Relaxed structures from a DFT study of a free-standing 1.19 nm thick (111) film of Au (Fm-3m); 5 atomic layers

They can include metastable forms, forms that only their symmetry keeps from distorting, and reference structures, such as a clean host or a free molecule. Many lattices were held, and may come from another functional.

A film (5 Au atoms), relaxed in PBEsol:
5
Lattice="2.9184 0 0 1.4592 2.5274 0 0 0 24.5" pbc="T T F"
Au 1.459 0.842 7.628
Au 0 0 9.958
Au 2.918 1.685 12.25
Au 1.459 0.842 14.542
Au 0 0 16.872

A film (5 Au atoms), relaxed in r2SCAN:
5
Lattice="2.9184 0 0 1.4592 2.5274 0 0 0 24.5" pbc="T T F"
Au 1.459 0.842 7.504
Au 0 0 9.899
Au 2.918 1.685 12.25
Au 1.459 0.842 14.601
Au 0 0 16.996
